Relaxed structures: Mo(110) on Sr2TiO4(001) (K2NiF4 structure)

The metal film is strained to fit the substrate, and the learned potential PET-MAD placed it. DFT then relaxed the substrate's upper half and the film's two nearest planes, with the rest of the film rigid.

The substrate's slab alone (32 O, 16 Sr and 8 Ti atoms), relaxed in r2SCAN+rVV10:
56
Lattice="7.7499 0 0 0 7.7499 0 0 0 31.0723" pbc="T T F"
O 0.001 0.003 5.5
O 3.876 0.003 5.5
O 0.001 3.878 5.5
O 3.876 3.878 5.5
Sr 1.934 1.934 5.659
Sr 5.809 1.934 5.659
Sr 1.934 5.809 5.659
Sr 5.809 5.809 5.659
Ti -0.001 3.873 7.447
Ti 3.874 3.873 7.447
Ti -0.001 7.748 7.447
Ti 3.874 7.748 7.447
O 3.871 1.936 7.457
O 7.746 1.936 7.457
O 1.936 3.872 7.456
O 5.811 3.872 7.456
O 3.871 5.811 7.457
O 7.746 5.811 7.457
O 1.936 7.747 7.456
O 5.811 7.747 7.456
Sr 1.937 1.937 9.307
Sr 5.812 1.937 9.307
Sr 1.937 5.812 9.307
Sr 5.812 5.812 9.307
O 0 0 9.467
O 3.875 0 9.467
O 0 3.875 9.467
O 3.875 3.875 9.467
O 1.937 1.938 11.768
O 5.812 1.938 11.768
O 1.937 5.813 11.768
O 5.812 5.813 11.768
Sr 0 0 11.917
Sr 3.875 0 11.917
Sr 0 3.875 11.917
Sr 3.875 3.875 11.917
O 1.937 0 13.768
O 5.812 0 13.768
O 0 1.937 13.768
Ti 1.938 1.937 13.778
O 3.875 1.937 13.768
Ti 5.813 1.937 13.778
O 1.937 3.876 13.768
O 5.812 3.876 13.768
O 0 5.812 13.768
Ti 1.938 5.812 13.778
O 3.875 5.812 13.768
Ti 5.813 5.812 13.778
Sr 0 -0.001 15.554
Sr 3.875 -0.001 15.554
Sr 0 3.874 15.554
Sr 3.875 3.874 15.554
O 1.937 1.939 15.723
O 5.812 1.939 15.723
O 1.937 5.814 15.723
O 5.812 5.814 15.723

The strained film alone (36 Mo atoms), relaxed in r2SCAN+rVV10:
36
Lattice="7.7499 0 0 0 7.7499 0 0 0 31.0723" pbc="T T F"
Mo 3.905 0.715 17.871
Mo 6.488 1.576 17.871
Mo 1.322 2.437 17.871
Mo 3.905 3.298 17.871
Mo 6.488 4.16 17.871
Mo 1.322 5.021 17.871
Mo 3.905 5.882 17.871
Mo 6.488 6.743 17.871
Mo 1.322 7.604 17.871
Mo 0.031 0.714 20.074
Mo 2.614 1.575 20.074
Mo 5.198 2.436 20.074
Mo 0.031 3.297 20.074
Mo 2.614 4.158 20.074
Mo 5.198 5.019 20.074
Mo 0.031 5.88 20.074
Mo 2.614 6.741 20.074
Mo 5.198 7.603 20.074
Mo 3.906 0.71 22.355
Mo 6.489 1.571 22.355
Mo 1.322 2.432 22.355
Mo 3.906 3.293 22.355
Mo 6.489 4.155 22.355
Mo 1.322 5.016 22.355
Mo 3.906 5.877 22.355
Mo 6.489 6.738 22.355
Mo 1.322 7.599 22.355
Mo 0.031 0.71 24.578
Mo 2.614 1.571 24.578
Mo 5.197 2.432 24.578
Mo 0.031 3.293 24.578
Mo 2.614 4.155 24.578
Mo 5.197 5.016 24.578
Mo 0.031 5.877 24.578
Mo 2.614 6.738 24.578
Mo 5.197 7.599 24.578
